Relaxed point defects in Ca2Bi2O5 (P-1)

Each is one defect in a periodic cell, named by the atoms that it adds and removes. Nearby atoms may have rearranged, and its site needn't be the most stable one. Unless it was free, the lattice is the bulk crystal's, which may come from another functional.

Cu in place of one Bi atom (Bi11Ca12CuO30, charge +3, atomic moments summing to 0.9 μB), loosely relaxed in r2SCAN:
54
Lattice="10.1091 0.0398 0.0247 -0.621 10.1467 0.0039 -4.7666 -3.4631 8.723" pbc="T T T"
Bi 6.923 4.564 0.045
Bi 2.696 5.734 0.095
Ca 8.316 0.896 0.294
O 6.222 9.201 0.269
O 7.527 6.584 0.44
O 8.813 3.968 0.614
O 3.26 8.266 0.688
Ca 5.087 0.924 1.354
Ca -0.412 6.211 1.353
Ca 1.963 2.284 1.568
O -0.103 1.345 1.702
Bi 5.929 7.72 1.684
O 0.538 8.238 1.885
O 2.02 5.597 2.086
Cu 0.705 -0.151 2.27
O 7.126 1.38 2.401
O 4.125 2.721 2.445
Bi 2.537 8.247 2.673
O 2.562 0.189 2.806
Ca -1.305 2.952 2.851
O 5.54 -0.845 3.061
Bi 4.571 4.647 3.072
O 7.486 7.885 3.255
O -0.69 5.249 3.461
O 6.691 4.669 3.682
O 1.14 2.672 3.978
Bi 6.878 0.347 4.206
Ca 1.387 4.962 4.306
Ca 3.334 1.767 4.479
Bi -2.136 6.243 4.49
O -1.906 1.822 4.978
O 3.901 4.194 5.029
O 5.409 1.342 5.24
Ca 6.34 3.405 5.713
O -0.855 7.41 5.728
O -3.14 -1.102 5.833
Bi 0.315 2.103 5.818
O 2.183 6.592 5.779
Bi 4.337 7.092 5.874
Bi 1.949 -1.569 6.091
O -2.62 5.319 6.293
O 0.614 4.082 6.429
O 2.469 1.364 6.664
O 4.042 -1.412 6.847
Bi -1.345 -1.043 7.114
Ca 2.764 4.504 7.305
Ca 5.343 0.403 7.363
Ca -0.461 5.794 7.477
O 4.416 6.115 7.694
O -3.885 2.967 8.029
O 1.367 -1.751 8.07
O -2.704 0.215 8.438
Ca -3.585 5.575 8.405
O -1.653 -2.546 8.518

V in place of one Bi atom (Bi11Ca12O30V, charge +2), loosely relaxed in r2SCAN:
54
Lattice="10.1091 0.0398 0.0247 -0.621 10.1467 0.0039 -4.7666 -3.4631 8.723" pbc="T T T"
O 6.123 9.33 0.04
Bi 2.661 5.733 0.137
O 7.453 6.525 0.066
Ca 8.359 0.998 0.176
O 8.597 3.885 0.531
O 3.159 8.195 0.631
O 0.234 0.903 1.287
Ca 5.336 1.012 1.309
Ca -0.605 6.33 1.3
Bi 6.134 7.846 1.503
Ca 2.122 2.126 1.646
O 0.598 8.242 1.843
O 2.006 5.631 2.107
O 7.37 1.387 2.398
O 7.959 8.393 2.379
O 4.196 2.598 2.553
Bi 2.674 8.291 2.659
O 5.509 -0.799 2.884
Bi 0.194 -0.398 2.904
Ca -1.562 3.21 2.87
O 2.535 0.144 3.036
Bi 4.618 4.515 3.221
O -0.843 5.349 3.452
O 6.655 4.286 3.749
O 1.09 2.735 3.899
Bi 7.01 0.145 4.108
Ca 1.258 5.169 4.153
Ca 3.51 1.599 4.576
Bi -2.346 6.302 4.599
O 3.939 3.948 5.15
O 5.633 1.243 5.308
O -1.124 1.997 5.364
V 0.498 2.465 5.508
O 2.129 6.588 5.732
Bi 4.449 7.279 5.816
O -0.801 7.358 5.845
Ca 6.245 3.403 5.904
Bi 1.836 -1.642 5.995
O 0.592 4.019 6.237
O 1.667 1.373 6.338
O -3.329 -1.623 6.444
O -2.65 5.224 6.427
O 3.975 -1.299 6.708
Ca 2.751 4.666 7.111
Bi -1.399 -1.122 7.182
Ca 5.492 0.299 7.481
Ca -0.637 5.673 7.464
O 4.384 6.168 7.564
O 1.479 -1.361 8.074
O -4.015 2.658 8.09
Ca -3.679 5.91 8.503
O -2.604 0.133 8.618
Bi 1.945 1.014 8.618
O -1.388 -2.58 8.675

V in place of one Bi atom (Bi11Ca12O30V), loosely relaxed in r2SCAN:
54
Lattice="10.1091 0.0398 0.0247 -0.621 10.1467 0.0039 -4.7666 -3.4631 8.723" pbc="T T T"
O 3.242 0.903 0.037
O 6.056 9.245 0.065
Ca 8.324 0.86 0.153
O 2.91 8.062 0.416
O 7.528 6.606 0.467
O 8.761 3.941 0.671
Ca 5.281 1.107 1.202
O 0.265 0.7 1.294
Ca -0.422 6.14 1.342
Ca 1.937 2.295 1.59
Bi 6.275 7.98 1.755
O 0.335 8.262 1.904
O 1.912 5.477 1.976
O 7.331 1.455 2.256
O 4.078 2.651 2.406
Bi 3.215 8.009 2.479
V 0.704 -0.341 2.618
O 5.275 -0.557 2.793
Ca -1.59 3.282 2.913
O 2.267 0.203 3.123
Bi 4.554 4.579 3.065
O -0.807 5.417 3.523
O 0.786 2.741 3.594
O 6.574 4.448 3.636
O -0.368 -0.322 3.936
Bi 7.144 0.368 4.069
Ca 1.259 4.939 4.212
Ca 3.539 1.654 4.488
Bi -2.307 6.394 4.647
O -1.861 2.161 5.013
O 3.849 4.016 4.992
O 5.587 1.285 5.198
Bi 0.21 1.931 5.446
Ca 6.301 3.393 5.735
O 2.079 6.503 5.714
Bi 4.351 7.045 5.823
Bi 1.831 -1.699 5.969
O -0.761 7.297 6.014
O -3.209 -2.066 6.292
O 0.619 3.839 6.268
O -2.636 5.204 6.351
O 2.929 1.497 6.735
O 4.031 -1.494 6.768
Ca 2.746 4.269 7.132
Bi -1.507 -1.234 7.162
Ca 5.161 0.458 7.31
Ca -0.547 5.422 7.397
O 4.303 5.94 7.574
O 1.536 -1.38 8.049
O -4.075 2.735 7.983
O -2.899 0.086 8.397
Ca -3.691 5.821 8.409
Bi 2.145 1.078 8.622
Bi -2.202 2.161 8.7

V in place of one Bi atom (Bi11Ca12O30V, charge -2), loosely relaxed in r2SCAN:
54
Lattice="10.1091 0.0398 0.0247 -0.621 10.1467 0.0039 -4.7666 -3.4631 8.723" pbc="T T T"
O 3.185 0.861 0.031
O 6.126 9.201 0.039
Ca 8.29 0.827 0.183
O 7.693 6.586 0.383
O 2.974 7.942 0.561
O 8.792 3.95 0.687
O 0.191 0.775 1.339
Ca 5.198 1.121 1.263
Ca -0.372 6.155 1.366
Ca 1.878 2.381 1.575
Bi 6.286 7.822 1.674
O 1.874 5.378 1.908
O 0.252 8.329 1.95
O 7.265 1.492 2.27
O 3.976 2.695 2.375
V 0.643 -0.261 2.667
Bi 3.18 7.924 2.708
O 5.322 -0.642 2.782
Ca -1.608 3.306 2.932
Bi 4.621 4.775 2.859
O 2.192 0.321 3.124
O -0.736 5.426 3.539
O 0.751 2.774 3.616
O 6.628 4.626 3.687
O -0.389 -0.243 4.037
Bi 7.097 0.308 4.03
Ca 1.357 4.939 4.204
Ca 3.512 1.804 4.447
Bi -2.268 6.387 4.664
O -1.894 2.211 5.027
O 3.893 4.084 4.96
O 5.562 1.297 5.145
Bi 0.159 1.943 5.458
Ca 6.238 3.454 5.685
O 2.135 6.51 5.722
Bi 4.402 7.015 5.863
Bi 1.856 -1.709 6.016
O -0.696 7.265 6.076
O -3.154 -1.95 6.173
O 0.644 3.861 6.272
O -2.615 5.2 6.417
O 2.973 1.536 6.691
O 4.06 -1.508 6.822
Ca 2.799 4.281 7.103
Bi -1.478 -1.232 7.177
Ca 5.151 0.478 7.272
Ca -0.527 5.39 7.474
O 4.362 5.916 7.633
O -4.057 2.814 7.972
O 1.547 -1.439 8.104
O -2.91 0.087 8.324
Ca -3.657 5.681 8.499
Bi 2.174 1.113 8.607
Bi -2.171 2.19 8.667

V in place of one Bi atom (Bi11Ca12O30V, charge -4, atomic moments summing to 1.6 μB), loosely relaxed in r2SCAN:
54
Lattice="10.1091 0.0398 0.0247 -0.621 10.1467 0.0039 -4.7666 -3.4631 8.723" pbc="T T T"
O 3.128 7.714 0.111
O 6.054 9.237 0.169
Ca 8.342 0.818 0.255
O 7.554 6.588 0.528
O 8.71 3.979 0.693
Ca -0.352 6.148 1.343
O 0.188 0.915 1.402
Ca 5.236 1.137 1.37
Ca 1.914 2.376 1.62
Bi 6.148 7.841 1.704
O 1.893 5.266 1.819
O 0.589 8.234 1.881
O 7.288 1.507 2.375
O 4.035 2.818 2.434
Bi 4.599 4.906 2.574
O 7.823 8.781 2.579
Bi 2.801 8.484 2.8
Ca -1.715 3.378 2.868
O 5.548 -0.626 3.024
Bi 0.335 -0.359 3.013
O 2.529 0.325 3.085
O 6.536 4.55 3.576
O -0.641 5.351 3.552
O 1.091 2.752 3.868
Bi 7.097 0.322 4.146
Ca 1.592 5.056 4.176
Ca 3.398 1.969 4.553
Bi -2.271 6.406 4.558
O -1.659 2.385 5.04
O 5.558 1.375 5.177
O 3.826 4.108 5.297
V 0.052 2.574 5.374
Ca 6.092 3.556 5.679
O -0.713 7.38 5.83
Bi 4.337 6.884 5.851
O -3.075 -2.076 5.99
Bi 1.998 -1.686 6.016
O 2.039 6.411 6.084
O -2.611 5.25 6.297
O 0.687 3.852 6.423
O 2.984 1.459 6.729
O 4.114 -1.552 6.864
Bi -1.52 -1.232 7.131
Ca 5.101 0.522 7.311
Ca 2.811 4.3 7.267
Ca -0.488 5.581 7.364
O 4.424 5.917 7.73
O -4.089 2.742 7.942
O 1.608 -1.429 8.236
O -3.022 -0.155 8.273
Ca -3.546 5.635 8.484
Bi 2.047 1.01 8.57
Bi -2.098 2.183 8.567
O -1.415 -2.683 8.667

V in place of one Bi atom (Bi11Ca12O30V, charge -3, atomic moments summing to 0.9 μB), loosely relaxed in r2SCAN:
54
Lattice="10.1091 0.0398 0.0247 -0.621 10.1467 0.0039 -4.7666 -3.4631 8.723" pbc="T T T"
Bi 2.757 5.668 0.146
O 7.76 6.782 0.203
Ca 8.365 0.871 0.257
O 3.201 8.126 0.622
O 8.998 4.018 0.809
O 0.304 0.714 1.229
Ca 5.243 1.178 1.367
Ca -0.366 6.185 1.35
Bi 6.277 7.793 1.487
Ca 1.985 2.226 1.684
O 0.658 8.187 1.905
O 1.957 5.524 2.072
O 7.327 1.458 2.366
O 4.018 2.608 2.63
O 7.874 8.625 2.566
Bi 2.837 8.329 2.707
O 5.505 -0.734 2.781
Ca -1.619 3.315 2.907
Bi 0.319 -0.424 2.964
O 2.59 0.144 2.99
Bi 4.64 4.659 3.181
O -0.852 5.471 3.519
O 0.702 2.823 3.628
O 6.649 4.36 3.836
Bi 7.02 0.212 4.094
Ca 1.238 5.054 4.185
Ca 3.385 1.644 4.64
Bi -2.432 6.325 4.688
O 3.895 3.837 5.141
O -1.628 2.19 5.171
O 5.532 1.198 5.292
V 0.138 2.411 5.352
Bi 4.415 7.339 5.595
O 2.112 6.549 5.71
O 1.221 1.113 5.793
Ca 6.268 3.351 5.856
O -0.836 7.387 5.909
Bi 2 -1.575 6.129
O 0.647 3.954 6.245
O -3.214 -1.638 6.3
O -2.594 5.176 6.492
Ca 2.811 4.659 7.026
O 3.902 -1.298 7.153
Bi -1.311 -1.155 7.173
Ca -0.534 5.619 7.429
O 4.466 6.18 7.388
Ca 5.467 0.29 7.489
O 1.379 -1.441 8.149
O -3.907 2.659 8.055
Bi 2.411 1.122 8.456
Ca -3.68 5.882 8.498
O -2.626 0.109 8.584
O -1.434 -2.584 8.697
O 1.418 5.802 8.733

V in place of one Bi atom (Bi11Ca12O30V, charge +1, atomic moments summing to 0.7 μB), loosely relaxed in r2SCAN:
54
Lattice="10.1091 0.0398 0.0247 -0.621 10.1467 0.0039 -4.7666 -3.4631 8.723" pbc="T T T"
O 6.143 9.268 0.036
Bi 2.736 5.718 0.14
Ca 8.366 0.916 0.222
O 7.602 6.613 0.159
O 3.166 8.183 0.647
O 8.848 3.92 0.707
O 0.282 0.782 1.252
Ca 5.31 1.04 1.326
Ca -0.469 6.225 1.316
Bi 6.199 7.806 1.511
Ca 2.052 2.157 1.646
O 0.608 8.196 1.91
O 2.018 5.598 2.092
O 7.352 1.411 2.39
O 7.886 8.54 2.511
O 4.136 2.586 2.569
Bi 2.72 8.319 2.682
O 5.506 -0.795 2.873
Bi 0.24 -0.41 2.944
Ca -1.605 3.266 2.901
O 2.562 0.157 3.026
Bi 4.608 4.513 3.183
O -0.851 5.42 3.5
O 0.796 2.857 3.708
O 6.622 4.343 3.805
Bi 7.011 0.165 4.092
Ca 1.27 5.184 4.155
Ca 3.459 1.622 4.599
Bi -2.364 6.333 4.635
O 3.861 3.95 5.104
O 5.576 1.224 5.306
O -1.41 2.211 5.259
V 0.282 2.529 5.346
O 2.147 6.581 5.747
O 1.303 1.279 5.935
Ca 6.366 3.345 5.878
Bi 4.461 7.264 5.855
O -0.787 7.366 5.872
Bi 1.858 -1.646 6.042
O 0.598 4.008 6.2
O -3.306 -1.626 6.461
O -2.634 5.234 6.456
O 4.002 -1.342 6.8
Ca 2.757 4.628 7.091
Bi -1.364 -1.129 7.193
Ca 5.531 0.284 7.483
Ca -0.608 5.656 7.473
O 4.406 6.108 7.566
O 1.488 -1.487 8.107
O -3.93 2.656 8.073
Bi 2.23 1.013 8.536
Ca -3.67 5.879 8.547
O -2.572 0.136 8.613
O -1.4 -2.581 8.689

V in place of one Bi atom (Bi11Ca12O30V, charge -1, atomic moments summing to 0.7 μB), loosely relaxed in r2SCAN:
54
Lattice="10.1091 0.0398 0.0247 -0.621 10.1467 0.0039 -4.7666 -3.4631 8.723" pbc="T T T"
O 3.215 0.874 0.03
O 6.071 9.25 0.049
Ca 8.311 0.835 0.169
O 7.622 6.601 0.398
O 2.942 7.987 0.482
O 8.766 3.945 0.673
Ca 5.248 1.088 1.214
O 0.242 0.717 1.298
Ca -0.4 6.148 1.345
Ca 1.914 2.321 1.589
Bi 6.251 7.893 1.688
O 1.88 5.436 1.948
O 0.318 8.278 1.942
O 7.291 1.465 2.261
O 4.044 2.653 2.393
V 0.675 -0.309 2.644
Bi 3.187 7.954 2.591
O 5.3 -0.609 2.795
Ca -1.61 3.284 2.915
Bi 4.566 4.654 2.978
O 2.225 0.265 3.142
O -0.792 5.419 3.519
O 0.747 2.77 3.592
O 6.588 4.526 3.655
O -0.394 -0.295 3.977
Bi 7.117 0.317 4.041
Ca 1.283 4.955 4.198
Ca 3.53 1.705 4.469
Bi -2.298 6.39 4.65
O -1.881 2.172 5.018
O 3.868 4.044 4.954
O 5.577 1.281 5.175
Bi 0.179 1.924 5.436
Ca 6.276 3.412 5.709
O 2.102 6.501 5.718
Bi 4.381 7.032 5.846
Bi 1.841 -1.711 5.997
O -0.74 7.274 6.039
O -3.183 -2.009 6.244
O 0.63 3.841 6.254
O -2.63 5.195 6.377
O 2.948 1.503 6.708
O 4.041 -1.505 6.791
Ca 2.767 4.285 7.105
Bi -1.483 -1.227 7.17
Ca 5.16 0.459 7.297
Ca -0.543 5.392 7.433
O 4.33 5.92 7.597
O -4.062 2.752 7.968
O 1.539 -1.394 8.073
O -2.9 0.08 8.373
Ca -3.676 5.746 8.45
Bi 2.156 1.11 8.607
Bi -2.188 2.171 8.699
